Relaxed structures from a DFT study of NH3 adsorbed on Mo(110) precovered with 10.7 F per nm²

They can include metastable forms and reference structures, such as a clean host or a free molecule. Learned potentials proposed many of the starting structures, and made any amorphous part.

A slab (F12H3Mo64N), relaxed in rev-vdW-DF2 with the first 32 atoms held:
80
Lattice="10.9074 0 0 -3.6358 10.2836 0 0 0 22.5" pbc="T T F"
Mo 0 0 6
Mo 2.727 0 6
Mo 5.454 0 6
Mo 8.181 0 6
Mo -0.909 2.571 6
Mo 1.818 2.571 6
Mo 4.545 2.571 6
Mo 7.272 2.571 6
Mo -1.818 5.142 6
Mo 0.909 5.142 6
Mo 3.636 5.142 6
Mo 6.363 5.142 6
Mo -2.727 7.713 6
Mo 0 7.713 6
Mo 2.727 7.713 6
Mo 5.454 7.713 6
Mo 0.909 1.285 8.226
Mo 3.636 1.285 8.226
Mo 6.363 1.285 8.226
Mo 9.089 1.285 8.226
Mo 0 3.856 8.226
Mo 2.727 3.856 8.226
Mo 5.454 3.856 8.226
Mo 8.181 3.856 8.226
Mo -0.909 6.427 8.226
Mo 1.818 6.427 8.226
Mo 4.545 6.427 8.226
Mo 7.272 6.427 8.226
Mo -1.818 8.998 8.226
Mo 0.909 8.998 8.226
Mo 3.636 8.998 8.226
Mo 6.363 8.998 8.226
Mo 8.181 0.006 10.407
Mo 1.834 2.579 10.447
Mo 0.915 5.124 10.418
Mo 6.379 5.118 10.439
Mo -0.017 7.707 10.449
Mo -0.92 10.282 10.42
Mo 0.013 0.006 10.516
Mo 7.304 2.549 10.515
Mo -0.892 2.571 10.511
Mo 4.552 2.559 10.478
Mo 3.641 5.144 10.463
Mo 9.075 5.148 10.475
Mo -2.715 7.71 10.497
Mo 2.738 7.699 10.487
Mo 5.459 7.69 10.458
Mo 1.831 10.268 10.48
Mo 6.294 8.995 12.479
Mo 1.07 1.224 12.614
Mo 3.694 1.298 12.597
Mo 2.737 3.843 12.643
Mo 5.425 3.84 12.615
Mo -0.044 3.893 12.63
Mo -0.734 6.394 12.614
Mo 1.782 6.394 12.605
Mo 0.832 9.091 12.572
Mo 6.612 1.096 12.684
Mo 8.261 3.954 12.707
Mo 4.735 6.306 12.686
Mo 7.208 6.35 12.695
Mo 3.711 8.944 12.655
Mo -1.688 9.025 12.784
Mo 9.049 1.151 12.863
F 2.024 8.1 14.009
F 7.359 8.052 14.037
F 4.963 0.482 14.103
F 3.96 2.947 14.106
F 6.662 2.895 14.056
F 9.459 2.941 14.145
F 1.2 3.046 14.113
F 2.98 5.526 14.101
F 7.896 5.285 14.343
F -1.069 7.58 14.293
F 4.566 7.809 14.26
F 1.39 0.062 14.394
N 9.477 0.427 15.005
H 10.482 0.267 15.177
H 5.346 9.857 15.284
H 9.171 1.184 15.628

A slab (F12H3Mo64N), relaxed in rev-vdW-DF2 with the first 32 atoms held:
80
Lattice="10.9074 0 0 -3.6358 10.2836 0 0 0 22.5" pbc="T T F"
Mo 0 0 6
Mo 2.727 0 6
Mo 5.454 0 6
Mo 8.181 0 6
Mo -0.909 2.571 6
Mo 1.818 2.571 6
Mo 4.545 2.571 6
Mo 7.272 2.571 6
Mo -1.818 5.142 6
Mo 0.909 5.142 6
Mo 3.636 5.142 6
Mo 6.363 5.142 6
Mo -2.727 7.713 6
Mo 0 7.713 6
Mo 2.727 7.713 6
Mo 5.454 7.713 6
Mo 0.909 1.285 8.226
Mo 3.636 1.285 8.226
Mo 6.363 1.285 8.226
Mo 9.089 1.285 8.226
Mo 0 3.856 8.226
Mo 2.727 3.856 8.226
Mo 5.454 3.856 8.226
Mo 8.181 3.856 8.226
Mo -0.909 6.427 8.226
Mo 1.818 6.427 8.226
Mo 4.545 6.427 8.226
Mo 7.272 6.427 8.226
Mo -1.818 8.998 8.226
Mo 0.909 8.998 8.226
Mo 3.636 8.998 8.226
Mo 6.363 8.998 8.226
Mo 2.717 0.001 10.43
Mo 1.799 2.581 10.429
Mo 7.266 2.561 10.405
Mo -1.792 5.117 10.446
Mo -0.021 7.701 10.449
Mo 5.466 7.69 10.437
Mo -0.894 2.554 10.507
Mo 4.557 2.562 10.484
Mo 0.894 5.149 10.462
Mo 3.644 5.129 10.489
Mo 6.385 5.111 10.471
Mo -2.708 7.706 10.506
Mo 2.741 7.707 10.47
Mo -3.598 10.262 10.521
Mo 1.828 10.273 10.49
Mo 4.549 10.267 10.469
Mo 9.021 1.295 12.511
Mo 3.561 1.381 12.58
Mo 2.739 3.91 12.597
Mo 7.382 6.328 12.606
Mo 4.558 6.424 12.649
Mo 1.861 6.515 12.562
Mo 0.884 9.046 12.575
Mo 6.458 1.241 12.664
Mo 5.676 3.724 12.662
Mo 8.202 3.821 12.702
Mo 0.088 3.855 12.694
Mo -0.926 6.373 12.733
Mo 3.838 8.873 12.716
Mo 6.274 8.905 12.669
Mo -1.636 9.01 12.744
Mo 1.071 1.318 12.766
F 10.057 0.297 14.043
F 4.758 0.449 14.036
F 4.052 3.068 14.067
F 3.022 5.54 14.066
F 5.757 5.473 14.134
F 1.999 8.099 14.087
F 7.258 7.834 14.164
F 1.67 0.005 14.341
F 7.285 0.051 14.254
F 0.505 2.589 14.342
F -0.162 5.212 14.337
F -1.044 7.711 14.327
N 8.377 3.827 14.97
H 9.242 4.309 15.253
H 8.387 2.888 15.382
H 7.584 4.332 15.382

A slab (F12H3Mo64N), relaxed in rev-vdW-DF2 with the first 32 atoms held:
80
Lattice="10.9074 0 0 -3.6358 10.2836 0 0 0 22.5" pbc="T T F"
Mo 0 0 6
Mo 2.727 0 6
Mo 5.454 0 6
Mo 8.181 0 6
Mo -0.909 2.571 6
Mo 1.818 2.571 6
Mo 4.545 2.571 6
Mo 7.272 2.571 6
Mo -1.818 5.142 6
Mo 0.909 5.142 6
Mo 3.636 5.142 6
Mo 6.363 5.142 6
Mo -2.727 7.713 6
Mo 0 7.713 6
Mo 2.727 7.713 6
Mo 5.454 7.713 6
Mo 0.909 1.285 8.226
Mo 3.636 1.285 8.226
Mo 6.363 1.285 8.226
Mo 9.089 1.285 8.226
Mo 0 3.856 8.226
Mo 2.727 3.856 8.226
Mo 5.454 3.856 8.226
Mo 8.181 3.856 8.226
Mo -0.909 6.427 8.226
Mo 1.818 6.427 8.226
Mo 4.545 6.427 8.226
Mo 7.272 6.427 8.226
Mo -1.818 8.998 8.226
Mo 0.909 8.998 8.226
Mo 3.636 8.998 8.226
Mo 6.363 8.998 8.226
Mo -1.813 5.149 10.396
Mo 0.922 5.146 10.427
Mo 3.659 5.145 10.408
Mo -3.624 10.282 10.416
Mo 1.828 10.273 10.419
Mo 8.205 0.012 10.467
Mo -0.893 2.573 10.479
Mo 1.825 2.559 10.482
Mo 4.567 2.559 10.486
Mo 7.277 2.559 10.502
Mo 6.367 5.169 10.454
Mo -2.723 7.719 10.508
Mo -0.007 7.705 10.504
Mo 2.748 7.702 10.514
Mo 5.447 7.715 10.528
Mo -0.881 10.281 10.479
Mo 0.974 1.228 12.629
Mo 6.428 1.208 12.647
Mo 2.7 3.835 12.596
Mo -0.123 3.884 12.582
Mo 5.315 3.911 12.628
Mo 8.155 3.905 12.632
Mo 1.885 6.219 12.553
Mo 7.396 6.252 12.617
Mo -1.912 8.965 12.637
Mo 3.54 8.97 12.614
Mo 3.856 1.12 12.683
Mo 9.294 1.157 12.669
Mo -0.867 6.354 12.701
Mo 0.925 9.05 12.699
Mo 6.381 9.105 12.703
Mo 4.559 6.201 12.923
F 1.212 3.061 14.019
F 6.662 3.089 14.029
F 3.928 2.984 14.118
F 9.411 3.058 14.103
F -0.55 8.211 14.062
F 4.939 8.419 14.095
F 2.333 0.708 14.181
F 7.824 0.811 14.205
F 0.657 6.051 14.275
F 6.279 6.299 14.347
F 2.218 8.649 14.304
F 7.676 8.796 14.301
N 3.725 6.214 15.057
H 3.047 6.967 15.235
H 3.308 5.335 15.38
H 4.56 6.402 15.626

A slab (F12H3Mo64N), relaxed in rev-vdW-DF2 with the first 32 atoms held:
80
Lattice="10.9074 0 0 -3.6358 10.2836 0 0 0 22.5" pbc="T T F"
Mo 0 0 6
Mo 2.727 0 6
Mo 5.454 0 6
Mo 8.181 0 6
Mo -0.909 2.571 6
Mo 1.818 2.571 6
Mo 4.545 2.571 6
Mo 7.272 2.571 6
Mo -1.818 5.142 6
Mo 0.909 5.142 6
Mo 3.636 5.142 6
Mo 6.363 5.142 6
Mo -2.727 7.713 6
Mo 0 7.713 6
Mo 2.727 7.713 6
Mo 5.454 7.713 6
Mo 0.909 1.285 8.226
Mo 3.636 1.285 8.226
Mo 6.363 1.285 8.226
Mo 9.089 1.285 8.226
Mo 0 3.856 8.226
Mo 2.727 3.856 8.226
Mo 5.454 3.856 8.226
Mo 8.181 3.856 8.226
Mo -0.909 6.427 8.226
Mo 1.818 6.427 8.226
Mo 4.545 6.427 8.226
Mo 7.272 6.427 8.226
Mo -1.818 8.998 8.226
Mo 0.909 8.998 8.226
Mo 3.636 8.998 8.226
Mo 6.363 8.998 8.226
Mo 5.491 0.001 10.439
Mo 8.196 0.003 10.431
Mo 3.65 5.135 10.411
Mo -1.807 5.154 10.437
Mo 6.364 5.164 10.423
Mo -0.899 10.272 10.414
Mo 0.011 -0.001 10.482
Mo -0.9 2.568 10.493
Mo 1.833 2.556 10.474
Mo 4.555 2.577 10.488
Mo 7.268 2.588 10.496
Mo 0.931 5.139 10.454
Mo -2.712 7.703 10.5
Mo 0.017 7.712 10.54
Mo 2.74 7.706 10.484
Mo 5.463 7.723 10.485
Mo 3.672 1.198 12.556
Mo 9.101 1.223 12.598
Mo -0.058 3.837 12.606
Mo 5.372 3.886 12.623
Mo 8.131 3.913 12.591
Mo 4.61 6.322 12.613
Mo 7.354 6.403 12.646
Mo -1.833 9.032 12.643
Mo 0.893 8.988 12.611
Mo 6.457 1.115 12.698
Mo 1.143 1.155 12.677
Mo 2.707 3.867 12.695
Mo 1.9 6.225 12.652
Mo 6.271 8.932 12.686
Mo 3.634 9.076 12.695
Mo -0.861 6.206 12.793
F 6.711 3.001 14.02
F 9.38 2.981 14.031
F 10.482 0.586 14.089
F 1.208 3.004 14.1
F 2.218 8.166 14.072
F -0.524 8.316 14.102
F 7.638 8.254 14.129
F 4.972 0.97 14.238
F 4.019 3.6 14.316
F 8.606 5.897 14.332
F 0.637 6.013 14.336
F 4.927 8.938 14.352
N 4.463 6.347 14.899
H 4.291 5.39 15.233
H 3.702 6.947 15.237
H 5.322 6.699 15.333

A slab (F12Mo64), relaxed in rev-vdW-DF2 with the first 32 atoms held:
76
Lattice="10.9074 0 0 -3.6358 10.2836 0 0 0 22.5" pbc="T T F"
Mo 0 0 6
Mo 2.727 0 6
Mo 5.454 0 6
Mo 8.181 0 6
Mo -0.909 2.571 6
Mo 1.818 2.571 6
Mo 4.545 2.571 6
Mo 7.272 2.571 6
Mo -1.818 5.142 6
Mo 0.909 5.142 6
Mo 3.636 5.142 6
Mo 6.363 5.142 6
Mo -2.727 7.713 6
Mo 0 7.713 6
Mo 2.727 7.713 6
Mo 5.454 7.713 6
Mo 0.909 1.285 8.226
Mo 3.636 1.285 8.226
Mo 6.363 1.285 8.226
Mo 9.089 1.285 8.226
Mo 0 3.856 8.226
Mo 2.727 3.856 8.226
Mo 5.454 3.856 8.226
Mo 8.181 3.856 8.226
Mo -0.909 6.427 8.226
Mo 1.818 6.427 8.226
Mo 4.545 6.427 8.226
Mo 7.272 6.427 8.226
Mo -1.818 8.998 8.226
Mo 0.909 8.998 8.226
Mo 3.636 8.998 8.226
Mo 6.363 8.998 8.226
Mo 3.652 5.138 10.423
Mo 6.4 5.137 10.437
Mo -0.891 10.27 10.433
Mo 4.571 10.264 10.437
Mo -0.908 2.57 10.496
Mo 1.815 2.58 10.476
Mo 4.556 2.579 10.488
Mo 7.268 2.571 10.479
Mo -1.814 5.13 10.463
Mo 0.94 5.129 10.454
Mo -2.734 7.733 10.467
Mo 0.004 7.721 10.495
Mo 2.721 7.715 10.483
Mo 5.47 7.716 10.473
Mo -3.62 10.276 10.496
Mo 1.855 10.274 10.456
Mo 3.63 1.218 12.515
Mo 4.621 6.313 12.518
Mo -0.875 6.374 12.487
Mo 1.137 1.184 12.638
Mo 9.088 1.269 12.601
Mo 5.373 3.847 12.631
Mo 1.99 6.29 12.643
Mo 6.54 1.109 12.654
Mo -0.023 3.85 12.679
Mo 2.759 3.884 12.723
Mo 8.216 3.926 12.708
Mo 7.325 6.397 12.678
Mo 6.29 8.874 12.707
Mo -1.794 9.016 12.72
Mo 0.847 8.955 12.695
Mo 3.652 9.016 12.703
F 10.404 0.439 14.031
F 6.658 2.873 14.014
F 4.912 0.591 14.091
F 9.439 2.945 14.13
F 1.264 2.968 14.113
F 0.35 5.693 14.105
F 2.186 8.047 14.08
F 7.664 8.123 14.14
F 4.052 3.547 14.309
F 7.888 5.258 14.335
F -0.502 8.646 14.308
F 4.909 8.648 14.321
